Relaxed structures: amorphous Ge5Te80Se15

A learned potential made each cell by melting and quenching, and DFT then relaxed it at 0 K.

A cell of the glass, with its volume free (5 Ge, 15 Se and 80 Te atoms), relaxed in r2SCAN+rVV10:
100
Lattice="15.2723 0 0 0 15.2723 0 0 0 15.2723" pbc="T T T"
Se 1.004 7.719 0.229
Se 11.797 3.737 0.44
Te 9.778 5.306 0.495
Se 13.27 10.492 0.645
Ge 13.998 8.271 0.825
Te 14.02 0.746 1.148
Te 10.301 13.659 1.627
Te 7.892 3.599 1.814
Te 4.404 5.776 1.839
Te 9.608 1.299 2.018
Te 2.698 3.32 2.008
Te 9.896 10.524 2.543
Te 1.074 0.604 2.619
Te 0.308 5.505 2.722
Te 5.381 1.488 2.811
Te 7.872 6.882 2.79
Se 0.708 11.649 2.778
Te 6.954 12.92 2.882
Se 13.666 7.349 3.003
Te 4.219 13.097 3.124
Te 13.495 11.956 3.416
Te 6.077 8.907 3.517
Te 10.189 8.059 3.785
Te 1.754 9.644 3.92
Te 7.551 0.16 4.135
Te 10.69 14.352 4.29
Te 14.148 1.461 4.718
Te 2.935 6.32 4.745
Te 14.706 4.273 5.05
Te 7.981 3.361 5.137
Te 10.662 4.11 5.333
Te 12.773 9.494 5.334
Te 3.692 11.14 5.352
Te 9.264 11.723 5.509
Te 4.987 1.82 5.685
Te 2.533 3.132 5.713
Te 13.586 13.603 5.748
Te 7.131 9.679 5.983
Te 2.413 13.724 6.037
Te 5.369 6.698 6.053
Te 11.895 2.013 6.65
Te 1.063 7.56 6.795
Se 11.288 10.933 6.881
Te 12.33 7.13 7.036
Te 1.042 1.054 7.124
Te 0.324 12.347 7.215
Te 7.73 14.116 7.742
Te 8.183 3.351 7.99
Te 9.485 7.647 8.087
Te 3.295 9.734 8.088
Te 10.509 14.657 8.481
Te 1.794 5.489 8.557
Te 4.768 5.662 8.572
Te 5.598 2.681 8.73
Te 14.158 8.631 8.743
Te 14.131 4.672 8.831
Te 7.437 10.991 8.96
Te 4.723 11.87 9.125
Se 2.642 0.781 9.232
Te 6.807 8.224 9.387
Se 13.203 14.358 9.493
Te 6.465 0.025 9.883
Te 9.894 5.752 10.04
Te 2.243 2.96 10.542
Te 1.591 12.843 10.462
Se 14.938 3.032 10.652
Ge 13.66 6.698 10.68
Te 0.989 10.099 10.67
Te 10.537 12.829 10.704
Te 9.002 1.26 10.857
Te 11.724 9.914 11.319
Ge 13.156 0.021 11.629
Se 0.661 6.708 11.7
Te 8.011 12.241 11.664
Te 11.74 2.256 11.786
Te 3.78 12.81 12.174
Te 10.195 7.389 12.274
Te 7.426 8.273 12.329
Se 0.09 0.468 12.457
Te 14.101 10.44 12.507
Te 7.588 3.028 12.575
Te 4.256 8.769 12.574
Te 3.689 6.086 13.073
Te 5.508 1.353 13.235
Se 12.508 13.766 13.377
Ge 15.176 6.308 13.895
Te 8.816 13.919 14.003
Ge 14.563 14.525 14.347
Se 12.926 6.979 14.393
Te 2.149 3.071 14.535
Se 15.064 3.985 14.494
Te 10.888 1.603 14.657
Te 5.762 5.37 14.737
Te 2.946 13.929 14.655
Se 0.729 12.679 14.807
Te 6.173 11.366 14.856
Te 3.917 9.811 15.14
Te 7.736 9.046 15.153
Te 10.575 9.864 15.169
Te 6.557 14.995 15.221

A cell of the glass, with its volume free (5 Ge, 15 Se and 80 Te atoms), relaxed in r2SCAN+rVV10:
100
Lattice="15.2581 0 0 0 15.2581 0 0 0 15.2581" pbc="T T T"
Te 11.802 4.664 0.049
Se 3.706 3.865 0.104
Ge 2.43 1.868 0.153
Te 5.452 8.377 0.613
Te 8.136 1.945 1.047
Te 8.332 5.085 1.045
Te 8.61 8.013 1
Te 4.018 0.013 1.136
Te 0.102 6.505 1.232
Te 11.581 14.039 1.348
Te 2.251 10.706 1.588
Ge 14.879 0.335 1.661
Se 0.741 2.414 1.747
Te 14.143 10.594 1.734
Te 11.629 9.466 1.963
Te 5.643 1.99 2.367
Te 13.236 5.005 2.403
Se 12.791 0.626 2.734
Se 0.834 13.874 2.815
Te 8.336 12.707 2.872
Te 6.351 5.121 3.147
Se 6.23 11.36 3.401
Te 2.289 5.425 3.507
Te 9.389 1.067 3.802
Te 10.443 11.277 3.926
Te 10.232 3.735 4.086
Te 15.21 9.804 4.239
Te 7.251 7.483 4.407
Te 9.981 7.201 4.593
Te 3.206 1.142 4.824
Te 5.805 0.059 4.898
Te 14.821 14.105 5.095
Te 15.126 2.287 5.25
Te 0.115 5.177 5.151
Te 13.262 8.309 5.42
Te 4.301 5.271 5.507
Ge 5.87 11.303 5.787
Se 10.91 0.205 5.9
Se 4.014 9.867 5.859
Te 1.977 13.57 6.336
Te 9.835 13.224 6.472
Te 11.345 3.706 6.672
Te 8.145 10.211 6.732
Te 3.447 2.974 6.858
Te 5.498 13.553 7.098
Te 10.632 6.466 7.174
Se 2.425 6.811 7.47
Te 1.857 10.969 7.516
Te 7.052 5.037 7.584
Se 0.28 2.001 7.712
Te 12.067 9.581 7.736
Te 12.553 12.26 7.66
Te 7.737 2.407 8.002
Te 13.119 1.131 8.334
Te 4.714 7.859 8.261
Te 0.484 8.077 8.585
Te 5.277 1.487 8.99
Te 8.399 13.976 8.976
Se 7.256 9.577 9.054
Te 14.881 11.454 9.365
Te 2.72 14.42 9.467
Te 5.584 5.731 9.891
Te 10.574 0.074 10.094
Te 10.041 4.137 10.202
Te 5.891 11.701 10.329
Te 0.078 13.969 10.479
Te 14.305 4.483 10.709
Te 11.886 6.036 10.829
Te 13.294 1.917 11.027
Te 3.917 9.843 11.037
Te 10.645 10.851 11.024
Te 6.69 0.181 11.076
Te 0.702 7.245 11.218
Te 8.921 8.511 11.506
Te 12.289 13.557 11.476
Se 2.809 3.049 11.736
Te 4.268 13.822 11.797
Te 2.388 11.619 12.583
Te 6.576 3.303 12.659
Se 3.952 6.516 12.661
Te 9.304 3.231 12.765
Te 15.088 9.553 12.888
Te 8.728 12.788 13.003
Te 1.316 1.344 13.087
Ge 2.571 4.695 13.419
Ge 11.809 10.525 13.361
Se 12.734 8.349 13.562
Se 13.757 11.862 13.58
Te 9.936 7.34 13.822
Te 6.4 10.086 13.878
Te 0.011 5.272 13.981
Te 6.161 5.817 13.971
Te 12.963 2.252 14.427
Te 10.787 0.526 14.522
Te 7.044 14.269 14.657
Se 14.713 14.899 14.663
Te 2.68 8.608 15.119
Te 10.079 11.375 15.137
Te 5.134 12.21 15.066
Te 1.524 12.985 15.201

A cell of the glass, with its volume free (5 Ge, 15 Se and 80 Te atoms), relaxed in r2SCAN+rVV10:
100
Lattice="15.2631 0 0 0 15.2631 0 0 0 15.2631" pbc="T T T"
Ge 6.472 2.395 0.068
Te 13.102 7.843 0.069
Te 14.999 14.014 0.054
Se 8.612 1.316 0.184
Te 0.048 5.05 0.161
Te 2.651 5.89 0.438
Te 11.034 11.387 0.366
Te -0.001 2.279 0.626
Te 3.268 12.784 0.802
Se 4.806 0.969 0.902
Se 6.253 4.664 0.869
Te 5.007 8.682 0.862
Te 5.889 13.49 0.904
Te 7.023 10.727 1.378
Se 10.129 4.603 1.64
Se 13.359 10.868 1.611
Te 0.773 9.193 1.774
Ge 9.589 2.307 2.133
Te 9.466 12.822 2.197
Te 14.105 13.199 2.515
Te 11.542 0.634 2.567
Ge 7.926 4.834 2.556
Te 13.822 2.195 3.004
Te 12.84 6.423 3.095
Te 3.311 9.184 3.053
Se 7.806 7.009 3.543
Te 0.108 7.271 3.736
Te 2.69 12.828 3.661
Se 7.875 2.762 3.771
Te 2.108 0.797 3.924
Te 11.146 8.604 4.023
Te 4.889 1.017 4.066
Te 6.18 10.21 4.329
Se 8.132 14.897 4.317
Te 1.533 3.576 4.522
Se 4.607 5.046 4.629
Te 5.281 12.923 4.601
Te 9.28 11.341 4.951
Te 13.261 10.01 5.074
Ge 6.383 6.454 5.4
Te 11.558 12.68 5.793
Te 10.393 4.027 5.955
Te 9.977 15.212 5.973
Te 1.808 10.204 6.062
Te 15.242 0.126 6.184
Te 13.052 3.446 6.221
Ge 5.129 3.918 6.688
Te 5.037 1.324 6.843
Te 5.802 8.558 6.792
Se 7.321 4.864 6.956
Te 10.291 6.588 7.028
Te 14.891 6.665 7.041
Te 1.41 3.506 7.296
Te 2.255 7.809 7.334
Te 8.874 9.981 7.622
Te 13.331 9.003 7.653
Te 1.878 13.992 7.75
Te 0.203 11.736 7.916
Se 13.109 15.255 7.867
Te 8.489 14.627 8.371
Te 6.368 11.709 8.498
Te 3.614 4.757 8.604
Se 10.761 11.326 8.838
Te 13.277 2.814 8.896
Te 7.701 1.955 8.994
Te 13.481 5.67 9.711
Te 10.162 6.026 9.729
Te 13.431 13.466 9.695
Te 3.95 12.513 9.875
Te 7.244 5.759 10.091
Te 0.924 1.086 10.2
Te 4.072 9.167 10.328
Te 1.244 8.704 10.534
Te 10.952 0.158 10.724
Te 7.055 10.109 10.734
Te 4.669 15.146 10.701
Te 0.937 5.797 11.145
Te 10.301 10.113 11.129
Te 9.226 2.334 11.374
Te 0.961 14.139 11.841
Te 7.39 14.385 11.752
Te 0.435 3.017 12.235
Se 12.58 10.82 12.181
Se 10.06 13.602 12.234
Te 13.111 0.923 12.588
Te 12.937 4.92 12.627
Te 13.651 8.58 12.635
Te 6.98 5.833 12.838
Te 6.53 12.043 12.809
Te 3.541 3.016 12.869
Se 6.146 2.644 12.969
Te 3.521 5.854 13.038
Te 3.36 14.76 13.147
Te 10.192 5.69 13.166
Te 4.128 9.405 13.157
Te 1.257 9.564 13.204
Te 7.375 8.501 13.574
Te 11.479 2.877 13.868
Te 12.324 13.939 14.206
Te 10.257 8.148 14.617

A cell of the glass, with its volume free (5 Ge, 15 Se and 80 Te atoms), relaxed in r2SCAN+rVV10:
100
Lattice="15.3242 0 0 0 15.3242 0 0 0 15.3242" pbc="T T T"
Te 7.714 2.522 0.084
Te 10.982 4.808 0.233
Te 11.418 1.458 0.503
Te 4.185 1.765 0.615
Te 6.194 14.006 0.609
Te 1.755 6.929 0.809
Te 11.183 8.867 0.792
Te 0.506 0.077 0.897
Te 7.737 10.029 1.618
Te 3.964 12.921 1.858
Te 5.262 4.517 2.036
Te 14.047 13.127 2.047
Te 3.564 8.669 2.154
Te 1.591 4.97 2.722
Se 12.928 6.681 2.689
Te 9.233 6.564 3.019
Te 6.438 6.899 3.063
Se 0.124 9.534 3.091
Te 3.924 0.697 3.228
Te 13.558 2.017 3.45
Se 9.71 2.928 3.366
Te 8.78 11.935 3.396
Te 8.485 0.677 3.657
Se 11.688 10.311 3.792
Te 12.536 14.632 3.787
Ge 13.386 8.679 3.941
Te 14.444 5.136 4.115
Te 6.439 13.148 4.205
Se 11.568 2.865 4.831
Te 4.637 2.955 4.791
Te 4.465 10.684 4.955
Ge 0.583 9.667 5.405
Te 1.488 3.355 5.644
Te 10.08 6.597 5.647
Te 0.786 0.714 5.743
Te 6.926 1.573 5.774
Se 0.264 11.99 5.789
Te 2.862 8.563 5.998
Se 14.072 8.309 6.21
Te 10.141 13.106 6.173
Te 8.449 8.709 6.434
Te 3.255 14.725 6.391
Te 11.313 10.645 6.506
Te 6.098 7.079 6.63
Te 6.239 13.47 7.19
Te 5.765 10.737 7.484
Te 10.213 1.521 7.619
Te 7.768 3.855 7.695
Te 11.893 14.707 7.955
Te 14.031 3.092 8.12
Te 1.333 12.238 8.108
Te 3.018 4.256 8.25
Se 1.07 6.049 8.259
Te 12.193 5.084 8.509
Te 3.908 0.909 8.788
Te 2.247 8.097 9.272
Te 1.005 0.649 9.402
Te 5.991 7.336 9.398
Te 10.553 10.961 9.421
Te 15.139 10.349 9.455
Te 9.996 8.068 9.576
Te 8.299 1.415 9.681
Te 8.163 5.584 9.901
Te 5.463 13.768 10.033
Te 13.397 1.2 10.058
Te 13.781 6.592 10.249
Te 12.992 12.057 10.33
Te 4.381 4.861 10.695
Te 6.567 11.164 10.665
Te 8.84 14.145 10.815
Te 4.186 9.929 11.469
Te 2.011 12.004 11.581
Te 4.09 2.218 11.725
Te 11.528 7.282 11.762
Te 1.371 1.728 11.996
Te 10.219 3.122 11.99
Te 1.334 7.948 11.984
Se 14.994 13.594 12.145
Te 11.284 14.292 12.162
Te 1.535 5.171 12.41
Se 13.217 10.148 12.852
Te 3.517 13.895 13.016
Te 7.598 4.231 13.224
Te 12.689 4.408 13.263
Ge 10.25 0.955 13.518
Te 6.499 12.416 13.643
Ge 14.247 12.082 13.8
Se 7.928 0.453 13.937
Se 15.223 5.159 14.322
Te 13.675 1.9 14.357
Te 6.333 7.759 14.398
Te 5.015 5.324 14.471
Te 8.703 10.965 14.546
Se 9.948 7.004 14.771
Te 13.646 8.65 14.947
Te 4.204 9.451 14.876
Se 1.81 2.292 15.23
Se 12.564 13.03 15.233
Te 0.879 11.248 15.313
Ge 2.199 13.499 15.305

A cell of the glass, with its volume free (5 Ge, 15 Se and 80 Te atoms), relaxed in r2SCAN+rVV10:
100
Lattice="15.1476 0 0 0 15.1476 0 0 0 15.1476" pbc="T T T"
Te 6.973 7.501 0.106
Te 8.547 2.152 0.238
Te 1.157 7.257 0.281
Te 11.972 6.897 0.437
Se 4.764 8.801 0.429
Te 3.039 13.539 0.45
Te 1.938 3.069 0.716
Te 13.026 13.546 0.875
Te 5.77 12.79 1.143
Te 10.331 4.177 1.189
Te 13.752 9.248 1.408
Te 8.043 9.597 1.628
Se 2.383 11.105 1.583
Ge 3.277 7.542 1.809
Te 8.846 12.76 2.01
Te 0.089 11.645 2.406
Te 14.26 5.307 2.458
Se 4.233 5.452 2.494
Te 11.704 10.872 2.527
Te 6.076 2.081 2.752
Te 0.215 1.049 3.083
Te 8.191 5.532 3.267
Te 12.532 3.404 3.512
Te 10.135 8.811 3.517
Te 5.115 14.191 3.699
Te 12.17 14.962 3.9
Se 3.018 8.522 3.961
Te 3.946 2.535 4.494
Ge 4.553 6.753 4.506
Te 13.748 7.185 4.484
Se 8.433 12.717 4.528
Te 1.17 14.043 4.507
Te 4.487 11.607 4.641
Te 8.034 3.161 4.651
Se 6.843 7.314 4.71
Te 14.63 2.624 5.317
Se 1.923 4.763 5.736
Te 0.018 9.842 5.768
Te 13.852 13.616 5.809
Te 10.149 14.688 5.792
Te 8.818 10.389 5.954
Te 12.259 10.175 6.084
Te 4.156 0.368 6.22
Ge 0.048 6.107 6.42
Se 3.806 5.933 6.6
Te 10.318 4.141 6.653
Te 9.482 7.382 7.139
Te 5.195 12.015 7.273
Te 0.945 12.033 7.422
Te 6.748 0.713 7.495
Te 11.441 1.681 7.544
Se 7.753 12.358 7.463
Se 13.73 4.694 7.671
Se 6.018 8.819 7.785
Te 0.574 8.119 8.003
Se 0.315 0.548 8.421
Te 5.704 3.088 8.67
Te 7.357 6.723 8.773
Te 12.031 10.47 8.842
Te 1.918 2.456 8.875
Te 11.471 7.609 9.25
Se 12.382 14.033 9.259
Te 9.329 1.559 9.408
Te 4.038 8.592 9.352
Ge 0.023 4.146 9.527
Te 9.866 4.883 9.679
Te 15.063 11.027 9.948
Te 4.277 14.495 9.874
Te 3.934 5.128 10.423
Te 8.729 9.872 10.582
Te 6.891 11.918 10.622
Te 10.275 14.196 10.643
Te 1.024 6.327 10.652
Te 14.84 14.616 10.743
Ge 5.424 1.578 10.776
Te 13.243 3.147 10.948
Te 2.523 11.316 10.943
Te 13.536 7.33 11.501
Te 10.812 11.237 11.816
Se 7.453 1.124 11.897
Te 5.086 8.482 11.925
Te 2.397 14.168 11.942
Te 3.626 2.899 12.21
Te 6.935 4.863 12.608
Te 9.718 4.868 12.58
Te 5.404 11.124 12.826
Te 11.713 0.866 12.899
Te 14.215 10.176 12.918
Te 1.793 9.442 13.056
Te 13.114 4.923 13.165
Te 14.365 12.947 13.612
Te 10.08 7.902 13.692
Te 6.641 14.521 13.962
Te 0.443 1.589 14.069
Te 2.741 5.136 14.168
Te 9.68 10.623 14.539
Te 4.389 0.879 14.677
Te 10.54 14.541 14.945
Te 13.033 2.426 14.962
Se 6.627 3.777 14.951

A cell of the glass, with its volume free (5 Ge, 15 Se and 80 Te atoms), relaxed in r2SCAN+rVV10:
100
Lattice="15.2002 0 0 0 15.2002 0 0 0 15.2002" pbc="T T T"
Te 3.605 13.971 0.183
Te 3.414 8.204 0.362
Te 11.005 8.555 1.031
Te 10.652 4.661 1.148
Te 6.107 13.61 1.199
Ge 1.036 5.364 1.295
Te 0.061 11.256 1.31
Te 3.935 2.804 1.658
Te 12.696 2.568 1.761
Te 1.136 2.766 1.773
Te 5.621 9.021 1.803
Te 7.239 2.415 1.925
Te 7.257 6.79 1.902
Te 9.531 15.197 2.01
Te 11.559 13.15 2.13
Te 13.877 6.04 2.242
Se 2.806 6.532 2.331
Te 9.236 10.933 2.38
Te 13.774 15.091 2.41
Te 13.204 10.332 2.901
Te 9.166 4.411 3.418
Se 2.609 14.54 3.75
Te 2.703 10.595 3.836
Te 14.58 8.124 3.909
Ge 3.792 1.381 3.959
Se 8.216 12.682 4.092
Te 11.217 1.645 4.281
Te 10.008 9.106 4.501
Te 5.222 11.635 4.479
Se 5.976 0.74 4.756
Se 5.111 4.429 4.84
Te 11.369 5.816 4.863
Se 14.769 13.074 5.024
Se 0.138 1.841 5.484
Te 2.594 3.138 5.505
Ge 1.052 14.895 5.545
Te 6.131 9.226 5.669
Te 0.818 10.9 5.816
Se 1.946 7.783 6.012
Ge 6.147 2.744 6.066
Te 9.246 0.643 6.224
Te 8.951 11.294 6.226
Te 11.585 12.441 6.196
Te 12.232 3.532 6.285
Te 7.343 6.181 6.374
Te 0.301 5.851 6.538
Se 8.433 3.061 6.674
Te 9.806 7.283 6.991
Te 12.665 10.206 7.344
Te 4.006 13.107 7.382
Se 13.549 6.842 7.889
Te 2.06 15.004 7.962
Se 4.796 2.484 8.054
Te 12.697 0.862 8.216
Te 3.996 5.557 8.441
Te 3.039 8.19 8.383
Te 6.373 9.531 8.458
Se 8.941 9.559 8.535
Te 7.321 13.562 8.71
Te 15.088 12.931 8.89
Te 1.687 4.282 9.316
Te 10.781 4.294 9.256
Se 14.58 1.597 9.795
Te 3.688 11.769 9.782
Te 9.855 13.575 9.76
Te 10.503 1.312 9.874
Te 13.01 11.188 9.913
Te 6.366 2.056 10.092
Te 7.232 6.018 10.208
Te 13.162 5.708 10.345
Te 0.329 9.316 10.469
Ge 14.802 14.618 10.853
Te 4.179 0.714 11.15
Te 5.932 12.826 11.171
Te 2.734 8.057 11.544
Te 2.469 2.999 11.645
Te 9.328 4.754 11.595
Te 7.483 9.713 11.992
Te 10.21 9.075 12.11
Te 12.512 14.349 12.077
Te 13.87 7.996 12.193
Se 1.431 14.434 12.34
Te 6.202 6.979 12.589
Te 8.679 13.046 12.709
Te 3.739 10.266 12.909
Te 12.163 5.121 13.221
Te 1.133 11.595 13.254
Te 8.093 0.54 13.418
Te 5.254 4.225 13.494
Te 14.513 3.789 13.789
Se 1.154 5.548 14.096
Te 10.907 10.627 14.248
Te 13.667 12.876 14.196
Te 4.153 1.334 14.346
Te 7.685 3.5 14.592
Te 0.161 9.136 14.624
Te 6.999 11.653 14.624
Te 10.474 1.043 14.805
Te 8.856 7.217 14.904
Te 15.157 15.06 15.115
